Relaxed point defects in SrBa3As4Li4 (P-3m1)

Each is one defect in a periodic cell, named by the atoms that it adds and removes. Nearby atoms may have rearranged, and its site needn't be the most stable one. Unless it was free, the lattice is the bulk crystal's, which may come from another functional.

Sr in place of one As atom (As27Ba21Li28Sr8, charge -1, atomic moments summing to 1.2 μB), relaxed in r2SCAN:
84
Lattice="9.1895 7.9583 0 -2.2974 11.9375 0 0 0 17.3404" pbc="T T T"
Sr 2.221 3.94 0.027
Sr -0.025 7.969 0.031
Sr 4.629 7.978 0.02
Sr 2.295 11.928 0.025
Sr 4.625 15.937 0.021
Li 4.577 5.298 1.785
Li 2.302 9.276 1.834
Li 4.621 13.256 1.814
Li -0.012 5.322 1.854
As 2.293 6.639 1.937
Li 6.897 9.289 1.903
Li 0.005 13.252 1.872
As 2.3 14.588 1.942
Li 6.896 17.29 1.853
As -0.011 2.651 1.996
As 6.895 6.644 1.964
As -0.001 10.619 1.956
As 4.602 10.61 1.954
As 6.887 14.603 1.964
Ba 2.268 3.973 4.168
Ba 4.597 7.949 4.166
Ba -0.013 7.975 4.16
Ba 9.182 7.991 4.219
Ba 2.313 11.93 4.159
Ba 6.912 11.933 4.206
Ba 4.599 15.929 4.16
As 0.001 5.338 6.299
As 4.617 5.316 6.343
Li 2.295 6.66 6.327
As 0.024 13.249 6.318
Li 2.323 14.564 6.306
Li 6.894 6.636 6.39
As 2.292 9.282 6.398
As 6.856 9.271 6.375
Li -0.009 10.614 6.358
Li 4.582 10.595 6.369
As 4.578 13.262 6.382
Li 6.873 14.592 6.356
As 6.881 17.233 6.392
Li -0.018 2.659 6.626
Ba 2.46 4.015 8.382
Ba -0.02 7.948 8.537
Ba 4.595 7.95 8.63
Ba -2.284 11.89 8.649
Ba 2.276 11.907 8.586
Ba 6.795 11.961 8.573
Ba 4.569 15.909 8.637
Sr 0.554 3.147 10.889
Li 4.554 5.241 10.88
Li -0.114 5.904 10.888
As 2.266 6.473 10.891
As 6.838 6.565 10.897
Li 2.231 9.187 10.891
Li 6.707 9.199 10.896
As -0.008 10.44 10.895
As 4.48 10.553 10.897
Li 0.366 12.915 10.888
Li 4.506 13.202 10.884
As 2.261 14.571 10.896
As 6.779 14.579 10.897
Li 6.877 17.18 10.889
Ba -2.281 11.863 13.132
Ba 4.582 7.947 13.168
Ba 2.278 11.916 13.207
Ba 6.769 11.975 13.205
Ba 4.562 15.905 13.155
Ba -0.006 7.946 13.254
Ba 2.493 4.039 13.398
Li -0.012 2.664 15.142
As 2.295 9.283 15.41
As 6.867 9.277 15.393
As 4.583 13.264 15.434
As 6.887 17.236 15.405
As 0.001 5.332 15.488
As 4.621 5.319 15.481
Li 6.902 6.64 15.503
Li 4.586 10.609 15.539
As 0.016 13.255 15.456
Li 6.88 14.582 15.544
Li 2.302 6.651 15.647
Li -0.013 10.618 15.551
Li 2.317 14.58 15.65
Sr -0.013 0.071 17.323
Sr 6.945 11.903 17.332

Sr in place of one As atom (As27Ba21Li28Sr8, charge +2, atomic moments summing to 0.3 μB), relaxed in r2SCAN:
84
Lattice="9.1895 7.9583 0 -2.2974 11.9375 0 0 0 17.3404" pbc="T T T"
Li 6.633 9.148 0.363
As 6.939 6.733 1.833
As 4.705 10.575 1.838
Li -0.008 5.326 1.907
Li 4.621 5.289 1.918
Li 2.301 9.31 1.908
Li 0.083 13.253 1.891
Li 4.599 13.28 1.871
Li 6.925 17.257 1.87
As 2.258 6.581 2.015
As 0.054 10.615 1.988
As 2.319 14.613 2.001
As 6.908 14.634 1.99
Sr 7.377 9.546 2.995
Ba 4.606 15.992 4.245
Ba 2.342 3.968 4.294
Ba 4.467 7.886 4.258
Ba 0.044 7.963 4.279
Ba 2.385 11.956 4.253
Ba -1.891 11.652 4.497
Ba 6.83 12.405 4.477
Li 0.012 2.674 6.176
As 6.924 9.307 6.176
As 4.618 5.331 6.439
Li 6.904 6.681 6.432
As 2.354 9.297 6.442
Li 4.64 10.609 6.434
As 0.024 5.364 6.529
Li 2.306 6.637 6.547
As 0.095 13.257 6.51
As 4.615 13.333 6.516
Li 2.335 14.62 6.512
As 6.935 17.256 6.554
Li 0.147 10.59 6.709
Li 6.921 14.704 6.715
Ba 0.016 0.071 8.688
Ba 2.299 3.969 8.684
Ba 0.06 7.971 8.75
Ba 4.617 7.969 8.695
Ba 6.95 11.925 8.696
Ba 2.378 11.974 8.728
Ba 4.577 15.976 8.721
Li 6.915 17.279 10.836
As 0.016 2.661 10.899
Li 0.027 5.313 10.894
Li 4.592 5.321 10.914
As 2.328 6.645 10.913
As 6.91 6.669 10.87
Li 2.341 9.306 10.908
Li 6.915 9.299 10.934
As 0.03 10.64 10.874
As 4.639 10.621 10.877
Li 0.04 13.267 10.888
Li 4.644 13.295 10.887
As 2.321 14.609 10.917
As 6.914 14.606 10.873
Ba -0.003 7.983 13.047
Ba 0.014 0.012 13.098
Ba 2.286 3.94 13.093
Ba 4.626 7.971 13.099
Ba 6.91 11.944 13.099
Ba 2.358 11.95 13.094
Ba 4.603 15.971 13.086
Li 2.236 6.609 15.189
As 0.001 5.315 15.344
As 4.583 5.298 15.33
As 2.297 9.271 15.318
As 6.9 9.287 15.287
Li 0.067 10.585 15.285
As 4.602 13.297 15.326
Li 6.903 14.661 15.273
As 6.917 17.248 15.324
As 0.031 13.26 15.362
Li 2.317 14.592 15.356
Li -0.023 2.64 15.548
Li 6.874 6.671 15.527
Li 4.616 10.578 15.512
Sr -2.093 11.785 17.217
Sr 6.847 12.19 17.21
Sr 2.365 4.006 17.261
Sr 4.278 7.775 17.271
Sr 0.013 7.949 17.291
Sr 2.314 11.95 17.29
Sr 4.606 15.921 17.294

Sr in place of one As atom (As27Ba21Li28Sr8, charge +4, atomic moments summing to 0.2 μB), loosely relaxed in r2SCAN:
84
Lattice="9.1895 7.9583 0 -2.2974 11.9375 0 0 0 17.3404" pbc="T T T"
Sr 4.594 15.924 0.032
Sr -0.006 0.069 0.075
Sr 2.235 3.94 0.076
Sr 0.014 7.908 0.052
Sr 4.632 7.991 0.051
Sr 6.963 11.903 0.074
Sr 2.236 11.95 0.053
Li 4.605 5.32 1.738
Li 4.576 13.265 1.707
Li 6.903 17.224 1.736
Li 2.299 9.282 1.788
As 2.302 6.631 1.968
As 6.891 6.633 1.966
Li 6.904 9.293 2.049
As -0.006 10.604 1.97
As 4.589 10.617 1.96
As 2.292 14.59 1.961
As 6.891 14.589 1.961
Li 0.004 5.291 2.05
Li -0.017 13.269 2.063
As -0.006 2.656 2.269
Ba 4.594 15.916 4.147
Ba 2.513 4.106 4.169
Ba 0.023 7.958 4.173
Ba 4.575 7.98 4.173
Ba 2.292 11.91 4.166
Ba 6.657 12.069 4.159
Ba 6.89 19.643 4.168
Li -0.019 2.661 4.969
As 0.008 5.267 6.41
As 4.668 5.359 6.44
Li 6.896 6.637 6.391
Li 2.316 6.673 6.392
As 6.919 9.319 6.403
Li 0.024 10.573 6.38
Li 4.545 10.608 6.396
As -0.036 13.271 6.378
Li 2.285 14.597 6.385
Li 6.887 14.586 6.393
As 6.9 17.153 6.442
As 2.296 9.283 6.477
As 4.506 13.298 6.455
Sr 0.016 2.643 7.776
Ba 2.728 4.254 8.721
Ba 0.052 7.889 8.656
Ba 4.632 8.04 8.659
Ba 2.216 11.932 8.653
Ba 6.458 12.172 8.704
Ba 4.598 15.912 8.714
Ba 6.914 19.381 8.72
Li 0.006 5.503 10.941
Li 6.729 9.19 10.948
Li 2.299 9.289 10.945
As 2.323 6.627 10.956
As 6.948 6.637 10.974
As -0.014 10.592 10.958
As 4.593 10.63 10.95
Li 0.173 13.163 10.954
As 6.88 14.542 10.97
As 2.268 14.635 10.976
Li 4.681 5.397 11.104
Li 4.481 13.283 11.086
Li 6.935 17.126 11.101
Ba 2.424 4.062 13.312
Ba 0.055 7.942 13.284
Ba 4.58 8.014 13.284
Ba 2.271 11.897 13.289
Ba 6.761 12.007 13.312
Ba 4.6 15.909 13.286
Ba 6.901 19.745 13.313
Li -0.002 2.651 15.379
As 0.005 5.273 15.389
As 6.918 9.304 15.388
As -0.029 13.276 15.384
As 4.599 5.309 15.455
As 2.298 9.285 15.473
As 4.591 13.264 15.467
As 6.895 17.239 15.457
Li 6.891 6.639 15.607
Li 2.29 14.59 15.623
Li 6.895 14.588 15.626
Li 2.32 6.635 15.658
Li -0.014 10.588 15.653
Li 4.579 10.632 15.673
